Relaxed point defects in In2Se3 (R3m)

Each is one defect in a periodic cell, named by the atoms that it adds and removes. Nearby atoms may have rearranged, and its site needn't be the most stable one. Unless it was free, the lattice is the bulk crystal's, which may come from another functional.

One interstitial H atom (HIn20Se30, charge +1), loosely relaxed in r2SCAN+rVV10:
51
Lattice="10.0969 -3.4977 0 -4.0388 2.3318 -9.6624 0 13.9907 0" pbc="T T T"
Se -3.937 2.3 -9.633
Se 0.102 2.312 -9.594
Se -1.913 5.799 -9.618
Se 2.114 5.794 -9.596
Se -3.949 9.317 -9.601
Se 4.169 9.275 -9.646
Se -1.929 12.795 -9.614
Se 2.124 12.839 -9.627
Se 4.145 2.309 -9.476
In 2.121 10.449 -8.554
In 4.167 -0.071 -8.366
In -1.926 3.471 -8.406
In 6.225 3.503 -8.387
In 0.11 6.978 -8.397
In 4.132 6.959 -8.378
In -1.914 10.469 -8.386
In 6.163 10.468 -8.409
In 0.087 13.958 -8.409
In 2.094 3.488 -8.338
Se 1.739 10.344 -6.026
Se -2.05 3.488 -5.858
Se 6.012 3.521 -5.853
Se -0.066 6.947 -5.853
Se 5.98 10.501 -5.854
Se -0.002 13.953 -5.863
Se 4.042 -0.067 -5.812
Se 1.994 3.466 -5.803
Se 3.976 6.977 -5.836
Se -2.107 10.495 -5.843
In 3.656 11.5 -4.642
In 8.115 -2.298 -4.307
In 1.996 1.208 -4.162
In 6.076 1.308 -4.245
In -0.023 4.694 -4.197
In 3.995 4.72 -4.17
In 8.039 4.728 -4.221
In 1.949 8.146 -4.209
In 5.98 8.203 -4.205
In -0.12 11.727 -4.176
Se 6.074 -1.047 -2.905
Se 4.039 2.393 -2.85
Se -0.029 9.407 -2.876
Se 7.993 9.444 -2.864
Se 3.964 9.48 -2.94
Se 2.029 12.834 -2.932
Se -0.038 2.384 -2.844
Se 8.076 2.422 -2.849
Se 1.978 5.887 -2.823
Se 6.027 5.908 -2.841
H 7.016 -0.588 -1.841
Se 4.088 6.958 -0.004

One interstitial H atom (HIn20Se30, charge -1), loosely relaxed in r2SCAN+rVV10:
51
Lattice="10.0969 -3.4977 0 -4.0388 2.3318 -9.6624 0 13.9907 0" pbc="T T T"
Se 4.134 2.287 -9.552
Se 0.124 2.366 -9.57
Se -1.912 5.792 -9.556
Se 2.121 12.824 -9.572
Se 2.143 5.895 -9.528
Se -0.071 9.383 -9.478
Se -3.933 16.205 -9.527
In 4.18 -0.068 -8.373
In -1.945 3.44 -8.376
In 6.165 3.464 -8.377
In 2.149 3.552 -8.384
In 0.095 7.027 -8.362
In 4.305 7.097 -8.387
In 6.16 10.198 -8.365
In 2.025 10.479 -8.381
In -2.213 10.66 -8.351
In 0.119 14.013 -8.388
H 6.162 8.218 -7.886
Se 4.035 -0.014 -5.829
Se -2.007 3.5 -5.83
Se 2.021 3.497 -5.842
Se 6.067 3.495 -5.834
Se -0.006 6.995 -5.807
Se 4.02 6.97 -5.848
Se -1.971 10.461 -5.793
Se 2.032 10.489 -5.826
Se 6.069 10.542 -5.82
Se 0 13.98 -5.845
In 6.088 8.206 -4.29
In 8.085 -2.269 -4.196
In 2.018 1.226 -4.22
In 6.048 1.211 -4.213
In 0.007 4.723 -4.191
In 4.046 4.706 -4.206
In 2.033 8.211 -4.205
In 0.008 11.703 -4.18
In 4.054 11.701 -4.174
In 8.077 4.721 -4.134
Se 4.041 2.4 -2.856
Se 2.037 5.899 -2.853
Se 6.04 5.906 -2.851
Se 4.08 9.376 -2.868
Se 8.088 9.413 -2.862
Se 2.029 12.917 -2.86
Se 6.07 -1.082 -2.836
Se 0.016 2.41 -2.846
Se 8.064 2.386 -2.843
Se 0.027 9.395 -2.809
Se 2.228 10.56 -0.065
Se 0.061 6.877 -0.032
Se 8.047 7.045 -0.015

One interstitial H atom (HIn20Se30, atomic moments summing to 0.6 μB), relaxed in r2SCAN+rVV10:
51
Lattice="10.0969 -3.4977 0 -4.0388 2.3318 -9.6624 0 13.9907 0" pbc="T T T"
Se 0.112 2.342 -9.578
Se 4.149 2.274 -9.561
Se -1.912 5.783 -9.576
Se 0.063 9.31 -9.576
Se 4.081 9.327 -9.645
Se 2.133 12.807 -9.586
Se 2.146 5.828 -9.55
Se -3.928 16.18 -9.502
In 4.174 -0.073 -8.36
In -1.933 3.441 -8.363
In 2.147 3.49 -8.372
In 6.175 3.471 -8.392
In 0.111 6.976 -8.374
In 4.236 7.03 -8.375
In -1.998 10.536 -8.438
In 2.09 10.469 -8.38
In 0.111 13.979 -8.41
In 6.193 10.225 -8.334
H 6.32 8.265 -7.689
Se -2.007 10.486 -5.869
Se -0.024 14 -5.864
Se 4.02 0.002 -5.816
Se -2.026 3.503 -5.816
Se 2.009 3.51 -5.827
Se 6.04 3.503 -5.848
Se -0.014 6.996 -5.826
Se 4.015 7.005 -5.828
Se 2.008 10.507 -5.834
Se 6.016 10.532 -5.782
In 8.069 -2.261 -4.194
In 2.015 1.249 -4.209
In 6.045 1.226 -4.197
In -0.01 4.727 -4.176
In 4.035 4.725 -4.203
In 8.046 4.71 -4.224
In 1.998 8.243 -4.204
In 6.046 8.238 -4.231
In -0.008 11.749 -4.219
In 4.012 11.744 -4.159
Se 2.017 5.928 -2.85
Se 6.053 5.924 -2.87
Se -0.034 9.429 -2.876
Se 8.078 9.416 -2.858
Se 6.054 -1.072 -2.831
Se 0.001 2.409 -2.834
Se 4.04 2.426 -2.84
Se 8.063 2.418 -2.845
Se 4.023 9.424 -2.83
Se 1.992 12.939 -2.841
Se 2.198 10.498 -0.085
Se 0.085 6.934 -0.008
